Relaxed surfaces of TiHfSc2N4 (R-3m)

Miller indices refer to the conventional cell with roughly a = 3.1 Å, c = 30.4 Å. A slab's termination, or an adsorbate's site, needn't be the most stable one. Unless it was free, the lattice is the bulk crystal's, which may come from another functional.

A (01-18) slab (5 Hf, 20 N, 10 Sc and 5 Ti atoms), relaxed in PBEsol:
40
Lattice="3.1137 0 0 0 12.4658 0 0 0 23.9206" pbc="T T F"
N 1.557 7.825 7.497
N 1.557 10.923 7.505
Sc 0 0.108 7.649
N 1.557 4.559 7.573
Sc 0 6.13 7.567
Hf 0 9.402 7.588
N 1.557 1.649 7.652
Ti 0 3.085 7.8
N 0 3.053 9.749
N 0 6.229 9.709
N 0 9.383 9.665
N 0 0.085 9.785
Ti 1.557 1.537 9.826
Sc 1.557 4.644 9.786
Hf 1.557 7.782 9.752
Sc 1.557 11.017 9.812
N 1.557 1.506 11.94
Sc 0 3.065 11.936
N 1.557 7.84 11.927
Ti 0 0.022 11.96
N 1.557 4.669 11.993
Hf 0 6.255 11.96
Sc 0 9.445 11.984
N 1.557 11.004 11.981
Sc 1.557 1.493 14.109
Sc 1.557 7.865 14.135
Ti 1.557 10.973 14.095
N 0 12.425 14.135
Hf 1.557 4.728 14.169
N 0 6.281 14.212
N 0 9.457 14.172
N 0 3.127 14.256
Ti 0 9.424 16.121
Hf 0 3.108 16.333
N 1.557 7.951 16.348
N 1.557 10.86 16.269
Sc 0 12.402 16.272
N 1.557 1.587 16.415
N 1.557 4.685 16.423
Sc 0 6.38 16.354

A (0 1 -1 11) slab (6 Hf, 24 N, 12 Sc and 6 Ti atoms), relaxed in PBEsol with the first 18 atoms held:
48
Lattice="3.1137 0 0 1.5568 14.1932 0 0 0 26.3096" pbc="T T F"
Sc 3.114 11.571 11.071
N 1.557 13.168 11.369
Hf 1.557 0.522 11.618
N 3.114 2.069 11.867
Sc 1.557 3.666 12.165
N 3.114 5.208 12.41
Ti 1.557 6.679 12.585
N 3.114 8.15 12.761
Sc 1.557 9.693 13.006
N 3.114 11.29 13.304
Hf 1.557 12.837 13.553
N 1.557 0.19 13.802
Sc 3.114 1.787 14.1
N 1.557 3.33 14.345
Ti 3.114 4.801 14.52
N 1.557 6.272 14.696
Sc 3.114 7.814 14.94
N 1.557 9.411 15.238
N 3.114 3.057 7.584
Hf 1.557 4.38 7.775
N 3.114 5.956 8.002
Sc 1.557 7.458 8.344
N 3.114 8.989 8.57
Ti 1.557 10.361 8.913
N 3.114 11.845 8.925
Sc 1.557 13.38 9.19
N 1.557 0.793 9.44
Hf 3.114 2.333 9.468
N 1.557 3.946 9.859
Sc 3.114 5.56 10.241
N 1.557 7.08 10.461
Ti 3.114 8.522 10.698
N 1.557 10.026 10.84
Hf 3.114 10.987 15.461
N 1.557 12.508 15.76
Sc 3.114 14.074 15.959
N 3.114 1.446 16.247
Ti 1.557 2.991 16.404
N 3.114 4.418 16.68
Sc 1.557 6.008 16.878
N 3.114 7.588 17.169
Hf 1.557 9.086 17.334
N 3.114 10.599 17.69
Sc 1.557 12.256 17.896
Ti 3.114 1.056 18.15
N 3.114 13.802 18.154
N 1.557 2.489 18.531
Sc 3.114 3.878 18.755
